Relaxed structures: P63mc CdBr2(0001) on Pnma YF3(101)

4 cells of CdBr2(0001) on 1 of YF3(101), with [1-100] along [010]; the film is strained by −1.1% and −3.4% in the plane and +2.6% along its normal. The learned potential PET-MAD placed the film on the substrate, for up to three pairs of terminations. DFT then relaxed up to 6 Å on each side of the interface, with the rest of the substrate held and the rest of the film rigid, and the same atoms of each slab alone.

The interface (32 Br, 16 Cd, 72 F and 24 Y atoms), relaxed in r2SCAN+rVV10:
144
Lattice="6.835 0 0 0 7.7075 0 0 0 60.48" pbc="T T F"
F 1.708 5.775 7.037
F 1.711 2.042 7.577
F 3.787 0.319 7.8
F 6.468 0.318 7.799
Y 1.709 4.046 8.374
Y 1.708 7.634 8.47
F 3.89 3.416 8.592
F 6.363 3.417 8.591
Y 5.126 1.412 9.146
F 0.333 5.754 9.154
F 3.086 5.755 9.154
Y 5.126 4.994 9.769
F 0.44 1.247 9.987
F 2.978 1.247 9.988
F 5.129 7.212 10.378
F 1.71 3.67 10.563
F 5.128 2.976 10.933
F 1.708 7.031 11.262
F 3.86 5.313 11.6
F 6.392 5.312 11.601
Y 1.708 1.484 11.861
F 3.862 0.91 12.41
F 6.391 0.91 12.41
Y 1.708 5.082 12.376
F 0.431 3.228 12.775
F 2.986 3.228 12.775
Y 5.126 6.762 12.847
Y 5.126 2.603 13.296
F 0.431 6.507 13.619
F 2.986 6.507 13.619
F 5.126 4.795 14.014
F 1.709 1.163 14.165
F 5.126 0.525 14.624
F 1.709 4.601 14.775
F 3.849 2.889 15.17
F 6.404 2.889 15.17
Y 1.709 6.794 15.494
Y 1.709 2.634 15.943
F 3.849 6.168 16.014
F 6.404 6.168 16.014
F 0.431 0.785 16.362
F 2.986 0.785 16.362
Y 5.126 4.319 16.433
Y 5.126 0.159 16.882
F 0.431 4.064 17.206
F 2.986 4.064 17.206
F 5.126 2.352 17.6
F 1.709 6.427 17.752
F 5.126 5.79 18.211
F 1.709 2.158 18.362
F 3.849 0.446 18.756
F 6.404 0.446 18.756
Y 1.709 4.35 19.08
Y 1.709 0.191 19.529
F 3.849 3.725 19.6
F 6.404 3.725 19.6
F 0.431 6.049 19.948
F 2.986 6.049 19.948
Y 5.126 1.875 20.02
Y 5.126 5.423 20.469
F 0.431 1.62 20.792
F 2.986 1.62 20.792
F 5.126 7.616 21.187
F 1.709 3.984 21.338
F 5.126 3.346 21.797
F 1.709 7.422 21.948
F 3.849 5.71 22.343
F 6.404 5.71 22.343
Y 1.709 1.907 22.666
Y 1.707 5.445 23.117
F 3.849 1.302 23.215
F 6.406 1.3 23.216
F 0.443 3.605 23.54
F 2.974 3.606 23.541
Y 5.124 7.139 23.592
Y 5.127 3.024 24.09
F 2.968 6.91 24.344
F 0.439 6.904 24.357
F 5.127 5.192 24.735
F 1.71 1.537 25.026
F 5.129 0.83 25.416
F 1.708 5.01 25.571
F 3.845 3.249 25.944
F 6.407 3.247 25.944
Y 1.71 7.237 26.183
Y 1.71 3.102 26.812
F 3.747 6.498 26.759
F 6.516 6.492 26.807
F 0.47 1.118 27.37
F 2.946 1.111 27.375
Y 5.122 4.599 27.402
Y 5.127 0.477 27.609
F 0.366 4.223 28.113
F 3.054 4.242 28.112
F 5.11 2.518 28.303
F 5.065 6.374 28.839
Br 2.453 6.383 30.929
Br 5.914 0.651 30.978
Br 2.49 2.508 30.959
Br 5.888 4.408 31.022
Cd 4.74 6.373 32.505
Cd 1.369 0.596 32.591
Cd 4.743 2.536 32.635
Cd 1.341 4.444 32.56
Br 3.634 0.571 34.184
Br 0.212 2.515 34.199
Br 3.585 4.477 34.185
Br 0.174 6.382 34.152
Br 5.849 0.585 37.361
Br 2.432 2.512 37.361
Br 5.849 4.439 37.361
Br 2.432 6.366 37.361
Cd 3.577 0.586 38.977
Cd 0.159 2.513 38.977
Cd 3.577 4.44 38.977
Cd 0.159 6.367 38.977
Br 1.304 0.587 40.596
Br 4.721 2.514 40.596
Br 1.304 4.441 40.596
Br 4.721 6.368 40.596
Br 5.865 0.591 43.832
Br 2.447 2.518 43.832
Br 5.865 4.444 43.832
Br 2.447 6.371 43.832
Cd 1.302 0.589 45.448
Cd 4.719 2.516 45.448
Cd 1.302 4.442 45.448
Cd 4.719 6.369 45.448
Br 3.574 0.589 47.063
Br 0.157 2.516 47.063
Br 3.574 4.443 47.063
Br 0.157 6.37 47.063
Br 5.803 0.586 50.217
Br 2.386 2.513 50.217
Br 5.803 4.44 50.217
Br 2.386 6.367 50.217
Cd 3.536 0.59 51.82
Cd 0.118 2.517 51.82
Cd 3.536 4.444 51.82
Cd 0.118 6.37 51.82
Br 1.264 0.59 53.432
Br 4.682 2.517 53.432
Br 1.264 4.443 53.432
Br 4.682 6.37 53.432

The strained slab of P63mc CdBr2(0001) alone (32 Br and 16 Cd atoms), relaxed in r2SCAN+rVV10:
48
Lattice="6.835 0 0 0 7.7075 0 0 0 35.84" pbc="T T F"
Br 5.904 0.583 6.691
Br 2.485 2.511 6.691
Br 5.903 4.436 6.689
Br 2.483 6.365 6.691
Cd 1.339 0.585 8.303
Cd 4.758 2.51 8.303
Cd 1.339 4.437 8.299
Cd 4.757 6.363 8.3
Br 3.612 0.579 9.903
Br 0.193 2.51 9.907
Br 3.608 4.435 9.904
Br 0.192 6.362 9.901
Br 5.844 0.578 13.08
Br 2.427 2.505 13.08
Br 5.844 4.432 13.08
Br 2.427 6.359 13.08
Cd 3.572 0.579 14.695
Cd 0.154 2.506 14.695
Cd 3.572 4.433 14.695
Cd 0.154 6.36 14.695
Br 1.299 0.58 16.314
Br 4.716 2.507 16.314
Br 1.299 4.434 16.314
Br 4.716 6.361 16.314
Br 5.86 0.584 19.551
Br 2.442 2.511 19.551
Br 5.86 4.438 19.551
Br 2.442 6.364 19.551
Cd 1.296 0.582 21.167
Cd 4.714 2.509 21.167
Cd 1.296 4.436 21.167
Cd 4.714 6.362 21.167
Br 3.569 0.582 22.782
Br 0.152 2.509 22.782
Br 3.569 4.436 22.782
Br 0.152 6.363 22.782
Br 5.798 0.58 25.936
Br 2.381 2.506 25.936
Br 5.798 4.433 25.936
Br 2.381 6.36 25.936
Cd 3.53 0.583 27.539
Cd 0.113 2.51 27.539
Cd 3.53 4.437 27.539
Cd 0.113 6.364 27.539
Br 1.259 0.583 29.151
Br 4.677 2.51 29.151
Br 1.259 4.437 29.151
Br 4.677 6.363 29.151
